Relaxed surfaces of Be2NiCu (Fm-3m)

Miller indices refer to the conventional cell with roughly a = 5.2 Å. A slab's termination, or an adsorbate's site, needn't be the most stable one. Unless it was free, the lattice is the bulk crystal's, which may come from another functional.

A (110) slab (8 Be, 4 Cu and 4 Ni atoms), relaxed in RPBE:
16
Lattice="3.7874 0 0 0 5.3561 0 0 0 19.821" pbc="T T F"
Be 1.894 1.281 7.122
Cu 0 2.678 7.053
Be 1.894 4.075 7.122
Ni 0 0 7.15
Be 0 1.331 8.908
Be 0 4.025 8.908
Cu 1.894 0 9.048
Ni 1.894 2.678 8.981
Ni 0 0 10.84
Cu 0 2.678 10.773
Be 1.894 1.347 10.913
Be 1.894 4.009 10.913
Be 0 1.397 12.699
Ni 1.894 2.678 12.671
Be 0 3.959 12.699
Cu 1.894 0 12.768

A (110) slab with Cl added as an adsorbate (16 Be, 1 Cl, 8 Cu and 8 Ni atoms), relaxed in RPBE with the first 16 atoms held:
33
Lattice="3.7874 5.3561 0 -3.7874 5.3561 0 0 0 19.821" pbc="T T F"
Cu 0 2.678 5.803
Cu 0 8.034 5.803
Ni 0 0 5.9
Be -1.894 4.075 5.872
Be 1.894 4.075 5.872
Ni 0 5.356 5.9
Be -1.894 6.637 5.872
Be 1.894 6.637 5.872
Be 0 1.331 7.658
Ni -1.894 2.678 7.731
Ni 1.894 2.678 7.731
Be 0 4.025 7.658
Be 0 6.687 7.658
Be 0 9.381 7.658
Cu -1.894 5.356 7.798
Cu 1.894 5.356 7.798
Cu -0.013 2.675 9.508
Be -1.884 4 9.637
Ni -0.007 5.345 9.585
Cu 0.013 8.056 9.55
Ni 0.016 10.676 9.615
Be 1.891 4.008 9.652
Be -1.896 6.694 9.656
Be 1.898 6.707 9.678
Be 0.01 1.393 11.382
Be 0.098 3.958 11.379
Be 0.045 6.73 11.382
Ni -1.882 8.019 11.4
Ni -1.819 2.673 11.454
Cu 1.912 5.348 11.499
Cu -1.824 5.401 11.502
Be -0.021 9.309 11.576
Cl -2.608 3.927 13.307

A (110) slab with Cl added as an adsorbate (16 Be, 1 Cl, 8 Cu and 8 Ni atoms), relaxed in RPBE with the first 16 atoms held:
33
Lattice="3.7874 5.3561 0 -3.7874 5.3561 0 0 0 19.821" pbc="T T F"
Cu 0 2.678 5.803
Cu 0 8.034 5.803
Ni 0 0 5.9
Be -1.894 4.075 5.872
Be 1.894 4.075 5.872
Ni 0 5.356 5.9
Be -1.894 6.637 5.872
Be 1.894 6.637 5.872
Be 0 1.331 7.658
Ni -1.894 2.678 7.731
Ni 1.894 2.678 7.731
Be 0 4.025 7.658
Be 0 6.687 7.658
Be 0 9.381 7.658
Cu -1.894 5.356 7.798
Cu 1.894 5.356 7.798
Cu -0.026 8.034 9.518
Cu 0.013 2.678 9.559
Be -1.896 3.973 9.625
Be 1.912 3.992 9.646
Ni 0.025 5.324 9.601
Ni -3.762 5.389 9.601
Be -1.876 6.72 9.646
Be 1.891 6.739 9.625
Cu -1.837 5.317 11.446
Cu 1.95 5.395 11.446
Be 0.062 6.721 11.404
Ni 1.88 8.034 11.395
Be 0.062 9.348 11.404
Be 0.041 1.4 11.515
Be 0.041 3.956 11.515
Ni -1.765 8.034 11.454
Cl 0.537 2.678 13.255

A (110) slab with Cl added as an adsorbate (16 Be, 1 Cl, 8 Cu and 8 Ni atoms), relaxed in RPBE with the first 16 atoms held:
33
Lattice="3.7874 5.3561 0 -3.7874 5.3561 0 0 0 19.821" pbc="T T F"
Cu 0 2.678 5.803
Cu 0 8.034 5.803
Ni 0 0 5.9
Be -1.894 4.075 5.872
Be 1.894 4.075 5.872
Ni 0 5.356 5.9
Be -1.894 6.637 5.872
Be 1.894 6.637 5.872
Be 0 1.331 7.658
Ni -1.894 2.678 7.731
Ni 1.894 2.678 7.731
Be 0 4.025 7.658
Be 0 6.687 7.658
Be 0 9.381 7.658
Cu -1.894 5.356 7.798
Cu 1.894 5.356 7.798
Cu 0 2.678 9.547
Cu 0 8.034 9.511
Ni 0 0.017 9.595
Ni 0 5.34 9.595
Be -1.901 3.975 9.652
Be 1.901 3.975 9.652
Be -1.886 6.738 9.652
Be 1.886 6.738 9.652
Cu -1.894 5.356 11.449
Cu 1.894 5.356 11.449
Be 0 6.752 11.411
Be 0 9.316 11.411
Be 0 1.354 11.477
Be 0 4.002 11.477
Ni -1.859 8.034 11.461
Ni 1.859 8.034 11.461
Cl 0 2.677 13.217

A (110) slab with Cl added as an adsorbate (16 Be, 1 Cl, 8 Cu and 8 Ni atoms), relaxed in RPBE with the first 16 atoms held:
33
Lattice="3.7874 5.3561 0 -3.7874 5.3561 0 0 0 19.821" pbc="T T F"
Cu 0 2.678 5.803
Cu 0 8.034 5.803
Ni 0 0 5.9
Be -1.894 4.075 5.872
Be 1.894 4.075 5.872
Ni 0 5.356 5.9
Be -1.894 6.637 5.872
Be 1.894 6.637 5.872
Be 0 1.331 7.658
Ni -1.894 2.678 7.731
Ni 1.894 2.678 7.731
Be 0 4.025 7.658
Be 0 6.687 7.658
Be 0 9.381 7.658
Cu -1.894 5.356 7.798
Cu 1.894 5.356 7.798
Cu 0.022 2.678 9.526
Cu -0.022 8.034 9.526
Ni 0 0 9.603
Be -1.894 3.995 9.639
Ni 0 5.356 9.603
Be 1.894 6.718 9.639
Be 1.894 4.006 9.658
Be -1.894 6.707 9.658
Be -0.024 1.4 11.421
Ni -1.894 2.678 11.393
Be -0.024 3.956 11.421
Be 0.024 6.756 11.421
Be 0.024 9.312 11.421
Ni 1.894 2.678 11.477
Cu -1.894 5.315 11.481
Cu 1.894 5.398 11.481
Cl 1.894 2.678 13.659

A (110) slab with OH added as an adsorbate (16 Be, 8 Cu, 1 H, 8 Ni and 1 O atoms), relaxed in RPBE with the first 16 atoms held:
34
Lattice="3.7874 5.3561 0 -3.7874 5.3561 0 0 0 19.821" pbc="T T F"
Cu 0 2.678 5.803
Cu 0 8.034 5.803
Ni 0 0 5.9
Be -1.894 4.075 5.872
Be 1.894 4.075 5.872
Ni 0 5.356 5.9
Be -1.894 6.637 5.872
Be 1.894 6.637 5.872
Be 0 1.331 7.658
Ni -1.894 2.678 7.731
Ni 1.894 2.678 7.731
Be 0 4.025 7.658
Be 0 6.687 7.658
Be 0 9.381 7.658
Cu -1.894 5.356 7.798
Cu 1.894 5.356 7.798
Cu -0.017 8.034 9.521
Ni 0.021 0.049 9.611
Cu 0.007 2.678 9.553
Be -1.902 3.98 9.626
Be 1.916 3.997 9.643
Ni 0.021 5.307 9.611
Be -1.872 6.715 9.643
Be 1.885 6.732 9.626
Be 0.04 6.703 11.43
Ni -1.739 8.034 11.432
Ni 1.82 8.034 11.398
Be 0.04 9.365 11.43
Cu -1.852 5.323 11.466
Cu 1.936 5.389 11.466
Be 0.028 1.392 11.581
Be 0.028 3.965 11.581
O 0.283 2.678 12.642
H 0.344 2.678 13.613

A (110) slab with OH added as an adsorbate (16 Be, 8 Cu, 1 H, 8 Ni and 1 O atoms), relaxed in RPBE with the first 16 atoms held:
34
Lattice="3.7874 5.3561 0 -3.7874 5.3561 0 0 0 19.821" pbc="T T F"
Cu 0 2.678 5.803
Cu 0 8.034 5.803
Ni 0 0 5.9
Be -1.894 4.075 5.872
Be 1.894 4.075 5.872
Ni 0 5.356 5.9
Be -1.894 6.637 5.872
Be 1.894 6.637 5.872
Be 0 1.331 7.658
Ni -1.894 2.678 7.731
Ni 1.894 2.678 7.731
Be 0 4.025 7.658
Be 0 6.687 7.658
Be 0 9.381 7.658
Cu -1.894 5.356 7.798
Cu 1.894 5.356 7.798
Ni 0 0 9.585
Cu 0 2.635 9.55
Be -1.885 4.02 9.64
Be 1.885 4.02 9.64
Ni 0 5.356 9.585
Be -1.885 6.692 9.64
Be 1.885 6.692 9.64
Cu 0 8.078 9.55
Ni -1.894 2.678 11.39
Ni 1.894 2.678 11.39
Be 0 3.852 11.496
Cu -1.719 5.356 11.49
Cu 1.719 5.356 11.49
Be 0 6.86 11.496
Be 0 1.347 11.648
Be 0 9.365 11.647
O 0 0 12.672
H 0 0 13.646

A (110) slab with OH added as an adsorbate (16 Be, 8 Cu, 1 H, 8 Ni and 1 O atoms), relaxed in RPBE with the first 16 atoms held:
34
Lattice="3.7874 5.3561 0 -3.7874 5.3561 0 0 0 19.821" pbc="T T F"
Cu 0 2.678 5.803
Cu 0 8.034 5.803
Ni 0 0 5.9
Be -1.894 4.075 5.872
Be 1.894 4.075 5.872
Ni 0 5.356 5.9
Be -1.894 6.637 5.872
Be 1.894 6.637 5.872
Be 0 1.331 7.658
Ni -1.894 2.678 7.731
Ni 1.894 2.678 7.731
Be 0 4.025 7.658
Be 0 6.687 7.658
Be 0 9.381 7.658
Cu -1.894 5.356 7.798
Cu 1.894 5.356 7.798
Cu 0 2.679 9.543
Cu 0 8.035 9.521
Ni 0 0.045 9.612
Be -1.907 3.987 9.64
Be 1.907 3.987 9.64
Ni 0 5.313 9.612
Be -1.88 6.727 9.64
Be 1.88 6.727 9.64
Be 0 6.719 11.438
Ni -1.794 8.035 11.427
Ni 1.794 8.035 11.427
Be 0 9.351 11.439
Cu -1.894 5.358 11.468
Cu 1.894 5.358 11.468
Be 0 1.376 11.565
Be 0 3.986 11.564
O 0 2.681 12.624
H 0 2.683 13.597
